Relaxed structures from a DFT study of an ordered monolayer of the phosphonic acid C11H25O4P (R-PO(OH)2 → RPO3H* + ½ H2, R = 11-hydroxyundecyl) on bare W(110)

They can include metastable forms, forms that only their symmetry keeps from distorting, and reference structures, such as a clean host or a free molecule. Many lattices were held, and may come from another functional. Learned potentials proposed many of the starting structures, and made any amorphous part.

A slab (11 C, 24 H, 4 O, 1 P and 12 W atoms), relaxed in rev-vdW-DF2 with the first 6 atoms held:
52
Lattice="0.9126 5.1624 0 -3.6504 2.5812 0 0 0 42" pbc="T T F"
W -1.825 1.291 1
W -2.738 3.872 1
W 0 3.872 1
W 0 0 3.235
W -0.913 2.581 3.235
W -1.825 5.162 3.235
W -1.825 1.292 5.474
W -2.74 3.872 5.486
W -0.001 3.87 5.49
W -0.907 2.589 7.725
W -1.82 5.172 7.678
W 0.909 5.162 7.663
O -0.864 2.761 9.887
O -1.697 5.205 9.917
O 0.781 4.839 10.031
H -2.156 6.691 10.113
P -0.667 4.185 10.4
C -0.649 4.11 12.203
H -1.87 2.336 12.328
H 0.309 3.63 12.48
H -2.776 3.83 12.573
H -0.605 5.146 12.586
C -1.818 3.328 12.812
C -1.658 3.157 14.324
H -0.679 2.676 14.526
H -1.93 6.515 14.454
H -0.091 0.247 14.829
H -1.606 4.151 14.811
C -2.763 2.328 14.976
C -2.53 2.079 16.466
H -1.551 1.578 16.602
H -2.81 5.44 16.58
H -2.444 3.05 16.994
H -0.038 4.329 17.013
C -2.711 6.4 17.125
C -2.451 6.113 18.604
H 0.018 1.726 18.692
H -1.474 5.603 18.712
H -0.871 3.183 19.14
H -2.35 7.07 19.152
C 0.109 2.678 19.252
C 0.355 2.369 20.731
H 0.169 5.659 20.713
H -2.291 4.497 20.851
H -1.701 1.89 21.238
C -0.699 1.425 21.313
H 0.367 3.309 21.313
C -0.423 1.044 22.762
H -3.06 3.196 22.853
O -0.402 5.182 23.243
H -0.461 1.938 23.414
H -1.274 5.585 23.417

A slab (11 C, 24 H, 4 O, 1 P and 12 W atoms), relaxed in rev-vdW-DF2 with the first 6 atoms held:
52
Lattice="0.9126 5.1624 0 -3.6504 2.5812 0 0 0 42" pbc="T T F"
W -1.825 1.291 1
W -2.738 3.872 1
W 0 3.872 1
W 0 0 3.235
W -0.913 2.581 3.235
W -1.825 5.162 3.235
W -2.736 3.873 5.473
W -0.001 3.869 5.485
W -0.914 6.451 5.491
W -3.643 2.587 7.675
W -0.913 2.576 7.664
W -1.825 5.169 7.725
O 0 0.128 9.883
O -1.672 5.251 9.9
O -1.187 2.33 10.068
H -2.127 2.741 10.117
P -0.388 5.903 10.404
C -0.365 5.784 12.205
H -2.772 3.421 12.329
H -0.449 4.703 12.422
H -1.284 6.256 12.599
H -0.009 2.305 12.727
C -0.02 1.207 12.859
C 0.082 0.843 14.341
H -1.413 3.573 14.447
H -2.698 7.483 14.445
H -0.804 1.226 14.883
H -2.259 5.044 14.942
C -2.295 3.938 15.011
H -2.21 2.402 16.531
C -2.171 3.509 16.472
H -0.014 3.657 16.572
H -3.052 3.868 17.039
H -0.861 5.109 17.114
C -0.893 4.002 17.151
H -0.799 2.427 18.631
C -0.761 3.535 18.6
H -2.254 6.26 18.694
H -1.639 3.879 19.18
C 0.519 4.016 19.281
H 0.553 5.123 19.259
H -3.045 5.004 20.746
C -2.992 6.111 20.724
H -0.829 6.249 20.777
H -0.207 3.882 21.316
H -2.578 2.513 21.429
C -1.693 6.57 21.387
H -1.639 4.91 22.777
C -1.522 6.008 22.794
O -1.117 1.083 23.328
H -2.296 6.418 23.469
H -1.085 1.996 23.667

A slab (11 C, 24 H, 4 O, 1 P and 12 W atoms), relaxed in rev-vdW-DF2 with the first 6 atoms held:
52
Lattice="0.9126 5.1624 0 -3.6504 2.5812 0 0 0 42" pbc="T T F"
W -1.825 1.291 1
W -2.738 3.872 1
W 0 3.872 1
W 0 0 3.235
W -0.913 2.581 3.235
W -1.825 5.162 3.235
W -2.738 3.87 5.459
W 0.003 3.877 5.497
W -0.914 6.449 5.495
W -0.91 2.578 7.586
W -1.831 5.138 7.734
W -3.641 2.603 7.761
O -3.444 2.538 9.879
O -1.953 5.195 9.889
H -1.11 4.075 10.588
P -2.586 6.381 10.658
O -0.434 3.454 11.045
H -1.521 1.433 11.866
C -1.66 6.505 12.189
H -2.972 3.444 12.535
H -1.763 5.535 12.709
C -2.937 2.506 13.118
H 0.614 4.937 13.537
H -0.917 2.818 13.793
C -1.911 2.638 14.245
H -2.331 4.711 14.731
H -1.831 1.671 14.78
C -2.217 3.743 15.257
H -3.195 3.548 15.739
H -0.159 4.072 15.838
C -1.133 3.872 16.328
H -1.012 2.898 16.842
H -1.532 5.936 16.856
C -1.409 4.96 17.366
H -2.379 4.758 17.863
H 0.659 5.274 17.924
C -0.311 5.076 18.423
H -1.597 1.979 18.948
H -0.189 4.1 18.932
C -0.574 6.166 19.463
H -3.064 3.838 20.017
H -1.548 5.978 19.956
C -0.389 1.112 20.522
H -0.715 3.212 20.96
H 0.602 5.321 21.077
C -0.622 2.257 21.51
H -1.578 2.11 22.044
H -2.172 5.057 22.005
C -3.149 4.972 22.52
H -3.102 4.075 23.166
O 0.254 3.573 23.313
H -2.694 6.218 23.986

A slab (11 C, 24 H, 4 O, 1 P and 12 W atoms), relaxed in rev-vdW-DF2 with the first 6 atoms held:
52
Lattice="0.9126 5.1624 0 -3.6504 2.5812 0 0 0 42" pbc="T T F"
W -1.825 1.291 1
W -2.738 3.872 1
W 0 3.872 1
W 0 0 3.235
W -0.913 2.581 3.235
W -1.825 5.162 3.235
W -2.739 3.87 5.491
W 0.001 3.874 5.474
W -0.914 6.451 5.484
W -3.644 2.585 7.727
W -0.909 2.59 7.675
W -1.828 5.16 7.665
O -0.786 2.627 9.884
O -3.609 2.762 9.91
O -1.959 4.831 10.036
H -1.251 4.093 10.111
P 0.236 1.613 10.399
H -1.985 1.487 12.226
C 0.181 1.653 12.201
H 0.31 2.717 12.474
H -2.588 3.699 12.597
H -0.233 5.163 12.666
C -1.12 1.099 12.797
C -1.254 1.464 14.277
H -1.219 2.568 14.379
H -2.499 6.476 14.378
H -0.373 1.088 14.833
H -1.651 5.002 14.864
C -1.617 6.107 14.939
C -1.74 6.524 16.405
H -2.622 2.468 16.472
H -0.246 3.775 16.518
H -3.031 4.906 17.037
H -0.854 6.168 16.964
C -3.009 6.013 17.086
C 0.515 3.878 18.542
H 0.529 4.985 18.588
H -1.637 3.678 18.659
H -2.243 6.126 19.107
H -0.749 2.249 19.196
C -0.745 3.357 19.231
C -0.881 3.817 20.683
H -0.907 4.924 20.718
H -3.03 3.521 20.784
H 0.022 3.526 21.252
H -2.076 2.145 21.375
C -2.127 3.25 21.362
C -2.304 3.738 22.788
H -2.395 4.842 22.811
O -3.499 3.121 23.315
H -1.42 3.461 23.397
H -0.064 0.956 24.168

A slab (22 C, 48 H, 8 O, 2 P and 28 W atoms), relaxed in rev-vdW-DF2 with the first 14 atoms held:
108
Lattice="4.563 10.3248 0 -3.6504 2.5812 0 0 0 42" pbc="T T F"
W -1.825 1.291 1
W -2.738 3.872 1
W 0 3.872 1
W -0.913 6.453 1
W 1.825 6.453 1
W 0.913 9.034 1
W 3.65 9.034 1
W 0 0 3.235
W -0.913 2.581 3.235
W -1.825 5.162 3.235
W 0.913 5.162 3.235
W 0 7.744 3.235
W 2.738 7.744 3.235
W 1.825 10.325 3.235
W -1.824 1.293 5.5
W -2.736 3.876 5.492
W 0.003 3.872 5.455
W -0.913 6.452 5.486
W 1.826 6.454 5.502
W 0.912 9.035 5.496
W 3.648 9.034 5.476
W -1.822 5.164 7.607
W 0.899 5.142 7.686
W -0.008 7.731 7.693
W 2.739 7.733 7.733
W 1.826 10.333 7.665
W 4.543 10.32 7.677
W -0.891 2.602 7.752
O -1.08 2.511 9.892
O 0.015 7.601 9.919
O 2.591 7.649 9.909
O 0.9 12.796 9.862
H 2.148 5.006 10.146
O 1.204 5.405 10.093
H 3.044 10.222 10.175
O 2.098 10.62 10.16
P -2.365 1.889 10.429
P 1.32 6.991 10.437
H -2.811 4.296 11.825
C -2.4 2.189 12.204
C 1.328 7.055 12.242
H -1.136 3.946 12.252
H 0.862 9.174 12.299
C -2.181 3.685 12.5
H 2.571 8.803 12.492
H 2.106 6.356 12.603
H 0.354 6.65 12.577
H 1.179 12.173 12.576
H -1.633 1.569 12.699
C 1.56 8.468 12.788
H 1.047 3.59 13.59
C -2.491 4.035 13.956
H 0.085 1.269 14.157
C -2.151 5.479 14.329
H -1.054 5.623 14.256
C 1.405 8.549 14.308
H 0.926 10.652 14.32
H -1.943 3.347 14.629
H 0.392 8.204 14.594
H 2.643 10.304 14.55
H 2.115 7.851 14.795
C 1.626 9.966 14.835
H 1.175 5.413 15.446
C 1.029 3.268 15.737
H -0.076 3.205 15.778
C 1.47 4.657 16.201
H 0.977 12.232 16.221
H -1.074 7.272 16.252
C 1.452 10.127 16.343
H -1.877 1.567 16.521
H -2.252 5.093 16.457
H 0.437 9.791 16.635
C 1.66 11.573 16.795
H 2.162 9.465 16.876
H 1.175 7.176 17.327
H -0.218 5.058 17.494
C 0.888 5.042 17.562
H 0.076 1.008 18.07
C 1.381 6.392 18.082
H 2.483 6.361 18.192
H 1.133 4.256 18.301
C 1.444 11.812 18.289
H -1.87 3.245 18.394
H 0.418 11.505 18.57
C -2.902 2.949 18.675
H 2.124 11.168 18.878
H 1.095 8.926 19.175
H -0.347 6.857 19.294
C 0.752 6.798 19.416
H 0.208 2.794 19.84
C 1.282 8.138 19.927
H 2.378 8.09 20.066
C -3.122 3.254 20.157
H -1.765 4.938 20.229
H 0.93 6.003 20.167
H -0.514 0.429 20.437
C 0.829 2.138 20.479
H -2.479 2.592 20.767
H -0.455 8.638 21.117
C 0.646 8.571 21.236
O 1.194 9.854 21.585
C 0.584 2.515 21.933
H 0.858 7.825 22.03
H -0.478 2.378 22.194
O 0.868 3.906 22.19
H -1.813 6.592 22.199
H 0.734 10.194 22.374
H -2.47 4.453 22.607

A slab (22 C, 48 H, 8 O, 2 P and 28 W atoms), relaxed in rev-vdW-DF2 with the first 14 atoms held:
108
Lattice="4.563 10.3248 0 -3.6504 2.5812 0 0 0 42" pbc="T T F"
W -1.825 1.291 1
W -2.738 3.872 1
W 0 3.872 1
W -0.913 6.453 1
W 1.825 6.453 1
W 0.913 9.034 1
W 3.65 9.034 1
W 0 0 3.235
W -0.913 2.581 3.235
W -1.825 5.162 3.235
W 0.913 5.162 3.235
W 0 7.744 3.235
W 2.738 7.744 3.235
W 1.825 10.325 3.235
W -2.735 3.869 5.469
W 0.001 3.87 5.483
W -0.91 6.457 5.502
W 1.825 6.457 5.498
W 0.91 9.038 5.458
W 3.649 9.03 5.498
W 2.736 11.612 5.503
W -0.912 2.576 7.646
W 2.739 7.741 7.608
W -3.625 2.595 7.694
W -1.828 5.162 7.669
W 0.901 5.151 7.691
W 0.006 7.76 7.754
W 1.808 10.309 7.755
O 0.019 0.111 9.874
O 0.751 5.094 9.907
O -0.057 7.541 9.929
O 2.003 10.364 9.912
O -1.721 5.483 10.036
H 1.231 3.653 10.105
O -1.211 2.244 10.331
H -2.169 2.615 10.257
P -0.264 6.118 10.424
P 3.279 10.966 10.489
H 0.282 11.095 11.861
C -0.25 6.08 12.229
H 2.217 8.731 12.191
C 3.348 10.577 12.248
H 0.098 3.941 12.28
H -1.589 4.395 12.461
H 0.755 6.418 12.541
C 3.223 9.066 12.506
H -0.25 0.641 12.626
H -0.972 6.833 12.596
C -0.565 4.679 12.768
H 2.552 11.136 12.771
H 0.41 9.247 13.667
H 2.343 6.877 14.024
C 3.466 8.727 13.978
H 0.04 2.441 14.173
C -0.427 4.541 14.283
C -0.297 9.818 14.301
H 0.824 11.665 14.275
H -1.677 2.782 14.41
H 0.586 4.863 14.596
H 2.755 9.293 14.611
C -0.662 3.098 14.725
H -1.135 5.219 14.797
H 0.562 7.445 15.513
H -1.163 7.66 15.831
C -0.041 9.509 15.777
H 0.047 0.768 16
C -0.158 8.025 16.124
H 0.968 9.871 16.058
C -0.497 2.847 16.222
H 2.884 11.361 16.267
H 2.9 7.506 16.4
H 0.507 3.188 16.542
C -0.672 1.374 16.587
H -1.221 3.463 16.789
H 0.679 5.667 17.348
H -1.051 5.878 17.634
C 0.072 7.727 17.605
H 1.018 11.92 17.788
C -0.053 6.244 17.948
H 1.076 8.089 17.904
C -0.484 1.073 18.072
H 2.941 9.559 18.08
H -0.647 8.309 18.214
H 0.51 1.432 18.401
C 3.942 9.913 18.397
H -1.22 1.653 18.663
H 0.766 3.878 19.117
C 0.154 5.934 19.431
H -0.963 4.077 19.469
H 1.091 10.106 19.504
C 0.047 4.441 19.74
H 1.145 6.311 19.75
H 3.016 7.736 19.867
C 4.152 9.576 19.873
H -0.587 6.494 20.03
C 0.38 10.658 20.146
H -3.064 2.196 20.191
H 3.417 10.129 20.488
C 0.314 4.112 21.203
H -0.513 2.334 21.434
O 0.393 2.694 21.444
H 1.298 4.51 21.508
C 0.648 10.28 21.597
H -0.196 8.509 21.825
O 0.716 8.851 21.781
H -0.451 4.577 21.851
H 1.633 10.661 21.918
H 3.534 8.142 22.262

A slab (22 C, 48 H, 8 O, 2 P and 28 W atoms), relaxed in rev-vdW-DF2 with the first 14 atoms held:
108
Lattice="4.563 10.3248 0 -3.6504 2.5812 0 0 0 42" pbc="T T F"
W -1.825 1.291 1
W -2.738 3.872 1
W 0 3.872 1
W -0.913 6.453 1
W 1.825 6.453 1
W 0.913 9.034 1
W 3.65 9.034 1
W 0 0 3.235
W -0.913 2.581 3.235
W -1.825 5.162 3.235
W 0.913 5.162 3.235
W 0 7.744 3.235
W 2.738 7.744 3.235
W 1.825 10.325 3.235
W -2.737 3.869 5.467
W -0.001 3.869 5.487
W -0.911 6.456 5.498
W 1.829 6.458 5.495
W 0.911 9.038 5.459
W 3.648 9.029 5.5
W 2.735 11.614 5.502
W -0.915 2.582 7.643
W 2.741 7.739 7.612
W -3.626 2.6 7.691
W -1.831 5.168 7.704
W 0.911 5.158 7.653
W 0.009 7.751 7.756
W 1.809 10.307 7.758
O 0.014 0.118 9.87
O 0.794 5.114 9.948
O -0.056 7.46 9.929
O 2.001 10.363 9.907
O -1.752 5.418 9.963
H 0.856 4.111 10.117
H -2.19 2.605 10.277
O -1.23 2.238 10.375
P -0.42 6.066 10.417
P 3.275 10.96 10.497
H 0.283 11.056 11.824
H 2.211 8.685 12.124
C -0.395 6.014 12.222
C 3.34 10.529 12.245
H -0.034 3.871 12.271
H -1.723 4.321 12.439
H 0.605 6.361 12.539
C 3.21 9.014 12.466
H -0.258 0.58 12.635
H -1.125 6.758 12.591
C -0.703 4.609 12.754
H 2.545 11.078 12.78
H 0.382 9.172 13.607
H 2.307 6.794 13.929
C 3.426 8.647 13.935
H -0.075 2.375 14.153
C -0.339 9.734 14.232
C -0.568 4.468 14.27
H 0.776 11.582 14.258
H -1.796 2.693 14.392
H 0.439 4.803 14.588
H 2.701 9.2 14.564
C -0.784 3.021 14.708
H -1.288 5.136 14.782
H 0.502 7.352 15.454
H -1.229 7.56 15.745
C -0.112 9.413 15.71
H -0.05 0.691 15.971
H 0.89 9.778 16.013
C -0.23 7.93 16.053
C -0.615 2.765 16.203
H 2.785 11.266 16.239
H 2.816 7.407 16.323
H 0.386 3.114 16.525
C -0.775 1.288 16.561
H -1.344 3.37 16.775
H 0.595 5.58 17.299
C -0.018 7.64 17.538
H -1.135 5.787 17.588
H 0.98 8.01 17.846
H 0.929 11.832 17.764
C -0.137 6.16 17.894
C -0.587 0.984 18.045
H -0.748 8.223 18.133
H 2.851 9.461 18.056
H 0.405 1.349 18.377
C 3.85 9.822 18.371
H -1.327 1.557 18.637
H 0.702 3.814 19.088
H -1.026 4.006 19.45
C 0.079 5.869 19.38
H 1.01 10.02 19.517
C -0.017 4.379 19.709
H 1.07 6.256 19.688
C 4.063 9.497 19.85
H 2.935 7.65 19.879
H -0.661 6.435 19.977
C 0.298 10.583 20.148
H 1.409 12.448 20.164
H 3.327 10.054 20.46
C 0.266 4.071 21.173
H -0.529 2.281 21.429
O 0.371 2.656 21.428
H 1.245 4.488 21.467
C 0.57 10.243 21.608
H -0.503 4.53 21.822
O 0.642 8.822 21.837
H -0.268 8.48 21.912
H 1.556 10.637 21.914
H 3.459 8.124 22.262

A slab (22 C, 48 H, 8 O, 2 P and 28 W atoms), relaxed in rev-vdW-DF2 with the first 14 atoms held:
108
Lattice="-9.1259 2.5812 0 -0.9126 -5.1624 0 0 0 42" pbc="T T F"
W -2.738 -3.872 1
W -9.126 -1.291 1
W -6.388 -1.291 1
W -3.65 -1.291 1
W -0.913 -1.291 1
W -7.301 1.291 1
W -4.563 1.291 1
W -7.301 -2.581 3.235
W -4.563 -2.581 3.235
W -1.825 -2.581 3.235
W -8.213 0 3.235
W -5.476 0 3.235
W -2.738 0 3.235
W 0 0 3.235
W -2.744 -3.871 5.49
W -9.125 -1.285 5.482
W -6.386 -1.299 5.486
W -3.643 -1.302 5.489
W -0.913 -1.282 5.492
W -7.31 1.3 5.485
W -4.559 1.282 5.483
W -5.471 -0.008 7.601
W -0.935 -5.143 7.693
W -7.299 -2.596 7.672
W -4.57 -2.583 7.746
W -1.8 -2.582 7.65
W -8.177 0.023 7.704
W -2.772 -0.011 7.738
O -4.438 -2.409 9.908
O -2.877 -0.28 9.91
O -7.939 0.254 9.948
O -1.844 -2.578 9.957
O -0.033 0.002 9.954
O -7.512 -2.675 10.053
H -1.781 -3.556 10.166
H -7.589 -1.687 10.184
P -3.172 -1.701 10.384
P -8.003 1.704 10.432
H -2.734 -3.887 12.119
C -3.108 -1.729 12.184
H -6.794 -0.164 12.239
C -7.978 1.646 12.241
H -2.16 -1.224 12.441
H -8.952 1.216 12.539
H -8.858 -2.481 12.631
H -3.919 -1.084 12.563
H -5.862 1.294 12.592
C -3.158 -3.135 12.811
C -6.827 0.792 12.795
H -4.211 -3.438 12.958
H -1.33 -2.917 13.931
C -2.387 -3.189 14.133
H -1.219 -0.173 14.1
H -5.915 -1.388 14.16
C -6.972 0.491 14.288
H -7.973 0.05 14.47
H -4.902 -0.027 14.67
C -2.423 -4.551 14.823
H -2.769 -2.413 14.822
C -5.906 -0.479 14.798
H -6.941 1.431 14.874
H -2.551 0.374 15.124
H -9.587 -1.851 15.718
C -1.504 -4.635 16.041
H -5.099 -2.806 16.044
H -0.428 -1.631 16.026
C -6.093 -0.898 16.256
H -7.11 -1.32 16.386
H -4.043 -1.497 16.598
C -5.059 -1.925 16.718
H -1.761 -3.832 16.756
C -0.641 -0.824 16.752
H -6.047 -0.004 16.911
H -1.674 -1.008 17.114
H -7.761 1.807 17.558
H -8.682 -0.507 17.946
H -3.336 0.869 17.895
C -8.795 1.652 17.927
C -5.238 -2.39 18.163
H -6.252 -2.819 18.291
H -3.182 -2.989 18.432
C -4.192 -3.422 18.58
H -8.989 2.474 18.639
C -8.873 0.315 18.661
H -5.188 -1.515 18.841
H -0.785 -2.421 19.022
H -6.87 0.364 19.475
H -2.344 -0.603 19.671
H -7.811 -1.969 19.786
C -7.904 0.197 19.838
C -4.317 -3.911 20.024
H -2.225 -4.439 20.23
H -4.401 0.798 20.185
C -2.302 0.251 20.377
C -7.981 -1.167 20.525
H -8.101 1.002 20.568
H -4.274 -3.048 20.717
H -9 -1.333 20.93
H -5.948 -1.163 21.27
H -1.325 -1.939 21.554
C -6.969 -1.337 21.652
C -2.37 -0.281 21.803
H -3.331 -0.803 21.98
O -1.259 -1.142 22.113
O -6.952 -2.673 22.181
H -7.144 -0.596 22.455
H -2.309 0.545 22.53
H -7.788 -2.823 22.661

A slab (11 C, 24 H, 4 O, 1 P and 16 W atoms), relaxed in rev-vdW-DF2 with the first 8 atoms held:
56
Lattice="3.6504 5.1624 0 -3.6504 2.5812 0 0 0 42" pbc="T T F"
W -1.825 1.291 1
W 0.913 1.291 1
W 0 3.872 1
W 2.738 3.872 1
W 0 0 3.235
W -0.913 2.581 3.235
W 1.825 2.581 3.235
W 0.913 5.162 3.235
W -1.825 1.295 5.465
W -2.737 3.867 5.466
W 0.008 3.882 5.513
W 2.732 3.865 5.513
W -3.637 2.591 7.611
W -0.923 2.567 7.617
W -1.849 5.115 7.742
W 0.939 5.209 7.776
O 1.745 2.619 9.903
O 1.057 5.09 9.888
H -1.166 3.992 10.537
P 0.997 3.754 10.638
O -0.502 3.292 10.881
H 0.125 6.893 11.567
H -0.779 0.606 12.009
C 1.738 3.937 12.263
C 3.058 4.719 12.305
H 1.874 2.913 12.659
H 0.986 4.423 12.909
H -1.702 2.851 13.162
C 0.001 7.236 13.716
H 0.841 1.469 13.86
H 0.3 6.193 13.939
C -2.462 3.002 13.953
H 2.858 4.896 14.452
H 0.065 3.729 14.858
C -1.829 2.802 15.331
H -1.435 1.77 15.407
C -0.711 3.794 15.647
H -1.112 4.826 15.597
H -2.615 2.883 16.107
H 1.817 4.509 16.482
C -0.055 3.569 17.01
H 0.354 2.541 17.052
C 1.065 4.569 17.293
H 0.659 5.599 17.25
H -0.821 3.627 17.808
H -0.027 0.121 18.003
C 1.772 4.36 18.634
H 2.174 3.329 18.678
H -1.145 1.232 18.815
C 2.908 5.364 18.842
H 1.034 4.442 19.456
C -3.623 2.582 20.14
O -2.475 3.447 20.235
H 0.433 6.72 20.193
H 0.852 1.785 20.299
H 3.014 5.302 21.015

A slab (11 C, 24 H, 4 O, 1 P and 16 W atoms), relaxed in rev-vdW-DF2 with the first 8 atoms held:
56
Lattice="-5.4756 0 0 -0.9126 -5.1624 0 0 0 42" pbc="T T F"
W -5.476 -3.872 1
W -2.738 -3.872 1
W -3.65 -1.291 1
W -0.913 -1.291 1
W -4.563 -2.581 3.235
W -1.825 -2.581 3.235
W -2.738 0 3.235
W 0 0 3.235
W -5.482 -3.867 5.49
W -2.737 -3.87 5.495
W -3.657 -1.284 5.486
W -0.901 -1.303 5.484
W -2.733 -0.008 7.599
W -4.567 -2.604 7.748
W -1.847 -2.552 7.661
W -5.467 -0.007 7.734
O -6.315 -4.997 9.87
O -4.702 -2.888 9.962
O -1.738 -2.602 10.156
H -2.659 -2.966 10.264
P -5.963 -3.622 10.44
H -4.009 -0.645 11.759
C -5.818 -3.89 12.22
H -3.757 -4.589 12.289
C -4.77 -4.988 12.486
H -1.334 -4.222 12.58
H -5.576 -2.942 12.73
H -3.103 -2.308 13.314
C -3.929 -0.4 13.9
H -1.911 -1.193 13.99
C -2.951 -1.556 14.114
H -4.96 -0.761 14.087
H -4.66 -4.77 14.651
H -2.263 -4.13 14.886
C -3.105 -2.227 15.478
H -1.099 -3.029 15.628
H -4.147 -2.59 15.586
C -2.143 -3.392 15.703
H -2.967 -1.476 16.279
H -0.564 -0.817 16.437
C -2.343 -4.094 17.047
H -3.384 -4.472 17.105
H -5.809 -4.873 17.196
C -0.46 -0.09 17.266
H -2.246 -3.366 17.873
H -5.28 -2.696 17.936
C -0.644 -0.817 18.6
H -4.096 -1.61 18.673
H -1.681 -1.201 18.67
C -5.137 -1.977 18.766
H -0.538 -0.102 19.438
H -4.612 -4.492 19.548
C -5.274 -2.715 20.092
O -4.353 -3.814 20.199
H -0.842 -3.059 20.236
H -5.029 -2.046 20.933

A slab (11 C, 24 H, 4 O, 1 P and 16 W atoms), relaxed in rev-vdW-DF2 with the first 8 atoms held:
56
Lattice="5.4756 0 0 -1.8252 5.1624 0 0 0 42" pbc="T T F"
W 0.913 1.291 1
W 3.65 1.291 1
W 0 3.872 1
W 2.738 3.872 1
W 0 0 3.235
W 2.738 0 3.235
W -0.913 2.581 3.235
W 1.825 2.581 3.235
W 0.921 1.285 5.485
W 3.653 1.29 5.5
W -0.002 3.872 5.502
W 2.727 3.876 5.465
W 4.544 2.595 7.598
W 0.005 0.007 7.737
W 1.814 2.571 7.727
W 0.944 5.153 7.68
O 0.114 0.191 9.883
O 1.631 2.365 9.966
O 2.687 0.072 10.081
H 0.871 4.255 10.261
P 1.332 0.934 10.428
H -0.714 2.071 11.798
C 1.113 0.954 12.219
H -1.052 5.105 12.502
C 0.049 2.005 12.598
H 0.532 3 12.649
H 2.074 1.145 12.724
H 3.161 3.019 13.464
H 4.277 0.734 13.814
C 4.815 1.698 13.917
C 3.829 2.795 14.321
H -1.09 3.732 14.52
H 0.081 1.547 14.725
H 1.344 3.779 15.071
H 2.42 1.509 15.345
C 2.98 2.444 15.543
C 2.004 3.554 15.934
H 2.569 4.486 16.129
H 3.644 2.219 16.401
H -0.444 4.61 16.696
H 0.555 2.303 16.945
C 1.145 3.217 17.153
C 0.204 4.352 17.558
H 2.619 0.098 17.782
H 1.805 2.958 18.004
H 5.034 0.238 18.209
H 4.222 3.103 18.568
C -0.68 4.031 18.765
C 0.18 0.009 19.095
H 0.763 0.92 19.324
H -0.038 3.827 19.643
H 2.354 3.919 20.073
C 2.903 4.857 20.261
O 3.708 0.693 20.45
H 4.147 1.531 20.691
H 3.487 4.719 21.193

A slab (11 C, 24 H, 4 O, 1 P and 16 W atoms), relaxed in rev-vdW-DF2 with the first 8 atoms held:
56
Lattice="3.6504 5.1624 0 -3.6504 2.5812 0 0 0 42" pbc="T T F"
W -1.825 1.291 1
W 0.913 1.291 1
W 0 3.872 1
W 2.738 3.872 1
W 0 0 3.235
W -0.913 2.581 3.235
W 1.825 2.581 3.235
W 0.913 5.162 3.235
W -1.822 1.293 5.508
W -2.737 3.872 5.498
W -0.001 3.872 5.456
W -0.912 6.451 5.487
W -1.824 5.158 7.602
W 0.902 5.143 7.689
W -0.006 7.73 7.681
W -0.898 2.604 7.763
O -0.935 2.374 9.94
O 3.511 5.091 9.91
O 1.046 5.503 10.019
H 0.357 6.264 10.099
P -1.149 0.952 10.435
C -1.19 0.916 12.24
H 1.047 4.441 12.213
H -1.845 1.755 12.54
H -0.178 1.16 12.611
H 2.674 3.952 12.683
C 1.922 4.754 12.81
H -0.23 3.613 14.003
C 1.498 4.864 14.277
H 0.933 5.808 14.412
H 1.162 2.748 14.669
C 0.605 3.705 14.725
H 2.384 4.947 14.936
H -1.823 2.86 15.698
C 0.023 3.892 16.127
H -0.423 4.904 16.197
H -0.601 1.842 16.47
C -1.043 2.857 16.487
H 0.837 3.869 16.877
H 0.071 7.321 17.327
C -1.706 3.108 17.843
H -2.113 4.138 17.862
C -2.832 2.119 18.145
H 1.22 6.249 18.133
H -0.946 3.067 18.647
H 1.901 4.014 18.871
H -0.277 0.829 19.494
C 0.108 7.535 19.476
C 2.615 3.966 19.714
H -0.653 5.511 19.738
H -2.808 2.316 20.302
C 1.845 4.235 20.993
H 1.444 5.267 20.983
O 0.771 3.277 21.074
H 0.169 3.537 21.794
H 2.513 4.144 21.874
